Relaxed structures from a DFT study of interstitial H in amorphous In-Ga oxide (In:Ga = 1:5)

They can include metastable forms and reference structures, such as a clean host or a free molecule. Learned potentials proposed many of the starting structures, and made any amorphous part.

A periodic cell (Ga60HIn12O108, charge -1), relaxed in r2SCAN:
181
Lattice="13.0556 0 0 0 13.0556 0 0 0 13.0556" pbc="T T T"
In 7.825 7.74 0.139
Ga 9.69 10.033 0.052
O 11.566 5.09 0.159
Ga 11.311 7.065 0.239
O 11.374 9.242 0.292
O 9.282 11.758 0.297
Ga 0.32 4.708 0.533
O 9.528 6.563 0.562
In 2.014 7.639 0.713
Ga 4.503 9.289 0.701
O 0.065 2.832 0.775
O 5.83 3.359 0.906
O 2.099 5.487 0.946
O 4.584 0.639 0.958
Ga 4.18 2.422 1.071
Ga 5.526 5.161 1.094
O 3.792 10.933 1.22
O 9.152 3.713 1.312
O 7.078 6.047 1.339
O 8.513 9.285 1.386
O 6.523 12.018 1.363
Ga 1.578 11.032 1.701
O 12.58 11.189 1.652
O 10.155 0.689 1.757
Ga 8.708 5.423 1.805
O 3.816 8.112 1.92
O 1.165 9.183 1.98
Ga 12.295 9.299 2.002
O 11.678 7.462 2.118
Ga 4.819 12.234 2.086
O 0.007 0.682 2.297
O 3.058 3.083 2.32
In 8.425 12.107 2.253
Ga 11.559 12.618 2.511
Ga 0.062 2.543 2.64
Ga 2.684 4.906 2.635
O 4.522 5.544 2.59
O 0.456 4.474 2.69
In 9.349 2.296 2.881
Ga 7.933 9.046 3.105
O 10.232 11.356 3.093
Ga 4.891 7.28 3.171
O 2.035 11.953 3.204
O 6.543 7.957 3.337
O 11.392 2.803 3.545
O 9.339 5.852 3.481
O 8.09 0.73 3.564
Ga 10.615 7.213 3.562
O 1.518 6.821 3.674
O 7.532 10.729 3.711
O 7.66 3.683 3.804
O 12.26 9.423 3.922
O 4.754 11.899 3.876
Ga 0.861 0.193 3.974
O 9.552 8.663 3.96
O 1.296 2.026 4.089
Ga 0.288 5.607 4.162
O 4.751 2.074 4.29
Ga 3.035 2.685 4.398
Ga 10.61 10.14 4.429
O 12.13 12.78 4.429
O 2.815 4.577 4.504
In 1.151 8.679 4.46
Ga 6.14 3.085 4.782
O 11.758 6.471 4.807
Ga 6.041 10.785 4.8
Ga 8.56 4.896 4.882
O 4.219 7.31 4.914
Ga 3.157 11.602 4.853
O 2.822 9.756 5.024
Ga 11.645 3.43 5.244
Ga 7.892 0.414 5.338
O 9.846 3.779 5.614
O 0.118 4.384 5.605
O 5.525 4.653 5.613
O 1.841 12.737 5.559
Ga 3.877 5.63 5.702
Ga 4.511 9.046 5.663
O 6.814 12.124 5.942
O 7.346 2.114 6.021
O 10.565 11 6.049
Ga 11.218 12.737 6.01
O 9.604 0.641 6.075
O 7.981 5.776 6.35
O 0.359 8.19 6.417
H 7.127 8.334 6.37
O 2.665 2.665 6.485
Ga 11.766 7.383 6.492
O 10.232 8.441 6.54
O 4.086 11.657 6.578
O 11.534 2.295 6.695
Ga 9.617 2.368 6.827
Ga 1.423 3.983 6.893
O 2.449 5.488 7.023
Ga 6.376 5.323 7.224
Ga 1.293 12.345 7.242
O 7.286 8.408 7.318
Ga 5.629 12.537 7.333
O 12.607 12.958 7.254
O 5.07 1.23 7.357
O 4.786 6.385 7.431
O 4.502 9.016 7.549
Ga 10.345 10.013 7.66
O 11.124 6.29 7.789
In 8.998 7.079 7.824
Ga 3.377 1.687 7.869
Ga 6.853 2.037 7.851
O 1.84 10.748 7.895
Ga 12.634 1.667 8.029
O 6.057 3.684 8.115
Ga 3.703 10.578 8.204
In 0.794 9.001 8.338
O 7.252 0.301 8.37
O 1.863 0.642 8.447
O 8.756 2.582 8.412
O 0.602 3.207 8.408
Ga 3.249 6.275 8.543
Ga 5.795 7.921 8.526
O 11.925 9.666 8.537
O 10.031 11.761 8.598
O 6.904 6.279 8.816
O 2.319 7.78 8.931
O 5.115 11.66 8.868
O 9.523 8.932 9.078
O 11.474 1.169 9.315
Ga 8.534 12.575 9.392
O 9.32 5.784 9.5
O 3.913 2.316 9.559
Ga 4.972 3.853 9.589
Ga 11.196 5.831 9.615
O 0.104 5.805 9.705
O 3.495 4.918 9.777
O 6.477 9.121 9.88
Ga 11.257 12.399 9.941
O 4.585 7.42 10.073
O 3.468 10.148 10.105
In 9.999 2.451 10.171
Ga 0.193 3.906 10.2
O 11.38 4.009 10.177
Ga 8.258 9.488 10.247
Ga 1.24 0.448 10.276
Ga 7.761 5.34 10.339
Ga 11.453 9.054 10.271
Ga 5.873 10.858 10.308
O 0.045 12.136 10.322
O 7.716 11.275 10.366
O 0.352 8.842 10.523
Ga 3.016 8.394 10.616
O 9.556 0.355 10.735
O 6.333 4.092 10.773
O 0.483 1.989 10.973
O 11.317 7.287 10.986
O 2.836 0.127 11.131
Ga 0.371 7.028 11.097
O 11.005 10.708 11.077
Ga 3.992 1.531 11.244
O 8.784 3.888 11.517
O 7.246 6.631 11.524
O 2.235 6.939 11.549
O 5.775 1.248 11.551
Ga 5.505 7.123 11.611
O 0.945 4.459 11.804
O 8.895 8.982 11.847
In 2.947 4.921 11.892
In 3.235 11.264 11.941
O 5.338 11.559 11.913
O 10.69 2.27 12.32
In 7.061 2.816 12.31
O 3.532 2.891 12.408
In 12.567 11.19 12.403
Ga 12.509 1.713 12.519
O 3.131 9.102 12.475
O 11.729 0.043 12.585
O 4.668 5.843 12.664
Ga 9.794 0.445 12.816
Ga 10.186 3.981 12.806
O 5.867 8.533 12.828
Ga 6.269 13.006 12.843
O 7.926 1.025 13.008
O 0.11 7.059 12.985
O 1.462 11.44 12.962

A periodic cell (Ga60HIn12O108, charge -1), relaxed in HSE06:
181
Lattice="13.0556 0 0 0 13.0556 0 0 0 13.0556" pbc="T T T"
In 7.828 7.734 0.133
Ga 9.685 10.017 0.069
O 11.563 5.09 0.173
Ga 11.319 7.064 0.31
O 11.339 9.189 0.332
O 9.306 11.749 0.317
Ga 0.319 4.704 0.532
O 9.531 6.571 0.59
In 2.006 7.641 0.689
Ga 4.493 9.28 0.692
O 0.066 2.833 0.781
O 5.836 3.365 0.88
O 4.597 0.642 0.961
O 2.084 5.496 0.954
Ga 4.193 2.423 1.052
Ga 5.533 5.165 1.08
O 3.805 10.93 1.207
O 9.17 3.725 1.341
O 7.084 6.045 1.336
O 8.495 9.272 1.385
O 6.534 12.038 1.36
O 12.567 11.185 1.624
Ga 1.59 11.016 1.686
O 10.152 0.692 1.754
Ga 8.706 5.43 1.823
O 3.803 8.105 1.904
O 1.159 9.18 1.934
Ga 12.305 9.293 2.002
Ga 4.826 12.226 2.075
O 11.702 7.444 2.166
O 13.049 0.683 2.301
O 3.085 3.083 2.309
In 8.428 12.111 2.257
Ga 11.556 12.617 2.507
Ga 0.059 2.543 2.645
Ga 2.703 4.893 2.619
O 4.527 5.554 2.57
O 0.456 4.471 2.696
In 9.362 2.293 2.881
Ga 7.929 9.05 3.106
O 10.231 11.369 3.105
Ga 4.88 7.288 3.161
O 2.023 11.933 3.193
O 6.523 7.982 3.325
O 9.322 5.865 3.501
O 8.121 0.731 3.571
O 11.389 2.801 3.554
Ga 10.609 7.211 3.587
O 1.501 6.841 3.722
O 7.528 10.733 3.703
O 7.662 3.681 3.822
O 12.276 9.445 3.918
O 4.744 11.889 3.861
Ga 0.864 0.182 3.961
O 9.561 8.677 3.951
O 1.315 2.011 4.064
Ga 0.287 5.606 4.161
O 4.754 2.084 4.306
Ga 3.04 2.685 4.391
Ga 10.621 10.149 4.429
O 12.134 12.777 4.427
O 2.826 4.577 4.487
In 1.13 8.677 4.507
Ga 6.144 3.089 4.794
O 11.755 6.465 4.822
Ga 6.039 10.791 4.792
Ga 3.154 11.587 4.845
Ga 8.555 4.894 4.897
O 4.227 7.305 4.909
O 2.813 9.745 5.02
Ga 11.634 3.437 5.249
Ga 7.902 0.415 5.341
O 1.839 12.719 5.544
O 9.839 3.776 5.622
O 0.119 4.372 5.597
O 5.525 4.652 5.623
Ga 3.88 5.627 5.695
Ga 4.506 9.04 5.663
O 6.809 12.134 5.933
O 7.349 2.106 6.028
Ga 11.227 12.733 6.008
O 9.61 0.634 6.084
O 10.587 10.994 6.058
O 7.979 5.77 6.366
O 0.341 8.192 6.442
H 7.098 8.309 6.371
O 2.662 2.656 6.484
Ga 11.758 7.374 6.504
O 10.232 8.436 6.543
O 4.087 11.65 6.571
O 11.522 2.305 6.696
Ga 9.612 2.364 6.831
Ga 1.422 3.972 6.887
O 2.459 5.467 7.018
Ga 6.37 5.326 7.234
Ga 1.301 12.358 7.233
O 12.62 12.984 7.243
O 7.267 8.38 7.313
Ga 5.625 12.53 7.327
O 5.074 1.22 7.378
O 4.781 6.385 7.431
O 4.495 9.014 7.546
Ga 10.353 10.003 7.669
O 11.107 6.279 7.784
In 8.992 7.086 7.824
Ga 3.384 1.691 7.87
Ga 6.856 2.027 7.855
O 1.833 10.749 7.869
Ga 12.612 1.68 8.026
O 6.065 3.677 8.116
Ga 3.696 10.573 8.198
In 0.805 9.01 8.341
O 7.259 0.293 8.373
O 1.89 0.629 8.45
O 8.763 2.564 8.421
O 0.6 3.199 8.403
Ga 3.247 6.268 8.533
Ga 5.786 7.924 8.535
O 11.927 9.64 8.547
O 10.051 11.757 8.616
O 6.88 6.275 8.828
O 2.313 7.766 8.921
O 5.116 11.642 8.858
O 9.49 8.943 9.048
O 11.467 1.18 9.315
Ga 8.55 12.577 9.387
O 9.307 5.795 9.497
O 3.913 2.331 9.556
Ga 4.982 3.859 9.588
Ga 11.189 5.837 9.605
O 0.103 5.79 9.708
O 3.519 4.933 9.784
O 6.477 9.136 9.877
Ga 11.259 12.415 9.953
O 4.579 7.445 10.084
O 3.413 10.154 10.089
In 10.002 2.458 10.178
Ga 0.183 3.909 10.198
O 11.373 4.013 10.165
Ga 8.26 9.489 10.244
Ga 1.246 0.462 10.269
Ga 7.754 5.351 10.339
Ga 11.503 9.064 10.288
Ga 5.897 10.878 10.298
O 0.04 12.163 10.329
O 7.73 11.28 10.358
O 0.387 8.834 10.515
Ga 2.994 8.395 10.605
O 9.572 0.352 10.735
O 6.35 4.082 10.762
O 11.334 7.298 10.932
O 0.477 1.994 10.967
O 2.831 0.138 11.138
Ga 0.357 7.02 11.092
O 11.049 10.698 11.105
Ga 3.986 1.541 11.237
O 8.786 3.886 11.532
O 7.233 6.626 11.534
O 5.763 1.256 11.556
O 2.224 6.939 11.554
Ga 5.495 7.129 11.616
O 0.947 4.452 11.806
O 8.882 8.992 11.85
In 2.941 4.927 11.885
In 3.235 11.261 11.915
O 5.333 11.569 11.895
O 10.691 2.282 12.319
In 7.061 2.811 12.294
O 3.532 2.899 12.401
In 12.579 11.241 12.416
Ga 12.506 1.733 12.514
O 3.133 9.103 12.461
O 11.729 0.067 12.586
O 4.664 5.832 12.652
Ga 9.791 0.44 12.818
Ga 10.181 3.982 12.822
O 5.864 8.52 12.841
Ga 6.26 13.014 12.841
O 7.925 1.022 12.976
O 0.098 7.056 12.978
O 1.475 11.437 12.954

A periodic cell (Ga60In12O108), relaxed in r2SCAN:
180
Lattice="13.0556 0 0 0 13.0556 0 0 0 13.0556" pbc="T T T"
In 7.968 7.68 0.071
O 11.344 9.528 0.107
O 7.924 1.139 0.198
Ga 11.302 6.813 0.194
O 9.131 11.841 0.22
O 11.685 4.956 0.297
O 9.494 6.237 0.449
Ga 0.436 4.56 0.584
O 0.236 2.717 0.83
In 1.95 7.651 0.769
Ga 4.533 9.246 0.85
O 4.609 0.731 0.879
O 5.853 3.504 0.898
Ga 4.225 2.524 1.035
O 2.104 5.482 0.964
Ga 5.549 5.311 1.103
O 3.876 10.957 1.186
O 8.55 9.236 1.331
O 9.126 3.708 1.404
O 6.542 12.083 1.393
O 7.074 6.215 1.546
Ga 1.374 11.015 1.722
O 12.517 11.208 1.715
O 10.174 0.699 1.819
Ga 8.644 5.395 1.931
O 11.37 7.579 1.949
Ga 12.122 9.328 1.87
O 3.624 8.169 2.018
O 0.992 9.165 2.026
Ga 4.812 12.332 1.992
In 8.438 12.287 2.243
O 3.114 3.097 2.335
O 0.074 0.625 2.382
O 4.525 5.632 2.615
Ga 11.571 12.63 2.564
Ga 0.171 2.472 2.701
O 0.535 4.396 2.741
Ga 2.727 4.904 2.659
In 9.417 2.329 2.943
Ga 7.788 9.173 3.026
O 10.179 11.376 3.035
Ga 4.766 7.372 3.213
O 6.109 8.579 3.229
O 2.021 11.84 3.195
O 9.364 5.901 3.55
O 11.483 2.746 3.595
O 1.49 6.824 3.641
Ga 10.583 7.35 3.582
O 8.123 0.82 3.66
O 7.567 10.878 3.737
O 11.97 9.262 3.85
O 4.707 12.151 3.784
O 7.739 3.726 3.903
O 9.321 8.673 3.989
Ga 0.931 0.115 4.054
O 1.386 1.948 4.166
Ga 0.331 5.571 4.169
O 4.812 2.124 4.357
In 0.891 8.644 4.382
Ga 10.401 10.159 4.386
Ga 3.091 2.687 4.484
O 2.84 4.583 4.536
O 12.192 12.665 4.466
O 11.791 6.509 4.739
Ga 6.107 11.308 4.703
Ga 3.184 11.383 4.673
Ga 6.192 3.138 4.836
Ga 8.659 4.924 4.978
O 4.201 7.301 4.987
O 2.562 9.629 5.047
Ga 11.768 3.415 5.262
Ga 8.022 0.574 5.444
O 5.554 4.713 5.608
O 2.029 12.567 5.579
O 9.978 3.812 5.672
O 0.171 4.439 5.654
O 4.77 10.575 5.705
Ga 3.861 5.604 5.778
Ga 4.073 8.873 5.918
O 10.369 11.036 5.979
Ga 11.248 12.662 6.033
O 9.743 0.756 6.126
O 7.333 2.171 6.142
O 6.91 12.31 6.065
O 7.997 5.797 6.43
Ga 11.792 7.28 6.488
O 0.305 8.211 6.467
O 2.703 2.743 6.552
O 10.328 8.448 6.565
O 11.761 2.369 6.793
Ga 9.915 2.436 6.931
Ga 1.436 4.033 6.995
O 4.389 0.418 7.127
O 2.383 5.584 7.069
Ga 6.344 5.313 7.244
Ga 1.359 12.287 7.247
O 12.689 12.949 7.181
O 4.736 6.341 7.441
Ga 10.474 10.046 7.621
Ga 5.883 12.647 7.605
O 4.515 8.883 7.723
O 11.11 6.195 7.771
In 9.07 7.096 7.805
O 2.071 10.721 7.843
Ga 3.31 1.616 7.874
Ga 7.243 2.257 8.014
O 6 3.579 8.039
Ga 12.8 1.592 8.138
O 7.575 8.54 8.194
O 12.192 10.503 8.181
In 0.671 9.107 8.37
O 1.693 0.696 8.479
O 8.99 2.714 8.462
O 0.679 3.231 8.509
Ga 3.752 10.384 8.499
O 9.99 11.838 8.469
O 7.232 0.495 8.569
Ga 3.22 6.349 8.601
Ga 5.882 7.86 8.751
O 5.269 11.397 8.794
O 6.744 6.101 8.913
O 2.256 7.89 8.988
O 9.959 8.941 9.159
O 11.555 0.936 9.32
Ga 11.677 11.944 9.422
O 4.038 2.221 9.491
O 9.29 5.869 9.532
Ga 8.66 12.591 9.498
Ga 4.972 3.853 9.562
Ga 11.151 5.754 9.631
O 3.461 4.88 9.75
O 0.023 5.814 9.752
Ga 8.222 9.276 9.897
O 4.511 7.348 10.119
O 7.792 11.112 10.089
Ga 0.228 3.92 10.24
O 11.409 3.946 10.15
In 10.169 2.332 10.269
O 12.97 8.743 10.341
O 3.423 10.159 10.288
Ga 1.304 0.451 10.381
Ga 7.765 5.3 10.386
O 6.339 9.005 10.365
Ga 5.989 10.832 10.431
O 0.288 12.02 10.352
O 6.372 4.004 10.716
Ga 3.011 8.378 10.714
Ga 11.067 8.929 10.713
O 9.179 0.619 10.875
O 11.037 10.828 10.894
O 0.464 1.961 11.027
Ga 0.278 7.048 11.12
O 2.929 0.136 11.173
Ga 4.097 1.542 11.241
O 11.188 7.076 11.264
O 5.881 1.287 11.549
O 2.131 6.962 11.54
O 8.806 3.937 11.555
O 7.209 6.579 11.576
Ga 5.537 7.311 11.659
O 9.041 8.98 11.655
O 0.994 4.453 11.827
In 2.994 4.987 11.879
O 5.414 11.67 11.916
In 3.296 11.294 12.106
O 3.608 2.95 12.348
In 7.113 2.858 12.344
In 12.518 11.27 12.316
O 10.715 2.334 12.426
Ga 12.512 1.701 12.588
O 3.193 9.039 12.56
O 11.691 0.071 12.681
O 4.663 5.973 12.683
Ga 9.764 0.517 12.824
Ga 6.346 0.039 12.88
Ga 10.133 4.064 12.896
O 0.066 7.215 13.004
O 5.944 8.505 13.049
Ga 9.573 10.135 13.033
O 1.424 11.373 12.985
